Relaxed crystal structures

Ca7Tl3N2 (Cmmm), relaxed in PBE:
{"group": "Cmmm", "cell": {"a": 4.956, "b": 25.046, "c": 4.85}, "sites": [["Ca", "2a", 0, 0, 0], ["Ca", "4i", 0, 0.1959, 0], ["Ca", "4i", 0, 0.4001, 0], ["Ca", "4j", 0, 0.0984, 0.5], ["Tl", "2c", 0.5, 0, 0.5], ["Tl", "4j", 0, 0.2944, 0.5], ["N", "4i", 0, 0.1027, 0]]}

Er3InN (Pm-3m), relaxed in PBE:
{"group": "Pm-3m", "cell": {"a": 4.758}, "sites": [["Er", "3c", 0, 0.5, 0.5], ["In", "1a", 0, 0, 0], ["N", "1b", 0.5, 0.5, 0.5]]}

Sc3HgN (Pm-3m), relaxed in PBE:
{"group": "Pm-3m", "cell": {"a": 4.445}, "sites": [["Sc", "3c", 0, 0.5, 0.5], ["Hg", "1a", 0, 0, 0], ["N", "1b", 0.5, 0.5, 0.5]]}

Sc3CdN (Pm-3m), relaxed in PBE:
{"group": "Pm-3m", "cell": {"a": 4.472}, "sites": [["Sc", "3c", 0, 0.5, 0.5], ["Cd", "1a", 0, 0, 0], ["N", "1b", 0.5, 0.5, 0.5]]}

Nd3HgN (Pm-3m), relaxed in PBE:
{"group": "Pm-3m", "cell": {"a": 5.015}, "sites": [["Nd", "3c", 0, 0.5, 0.5], ["Hg", "1a", 0, 0, 0], ["N", "1b", 0.5, 0.5, 0.5]]}

Ti3HgN (Pm-3m), relaxed in PBE:
{"group": "Pm-3m", "cell": {"a": 4.179}, "sites": [["Ti", "3c", 0, 0.5, 0.5], ["Hg", "1a", 0, 0, 0], ["N", "1b", 0.5, 0.5, 0.5]]}
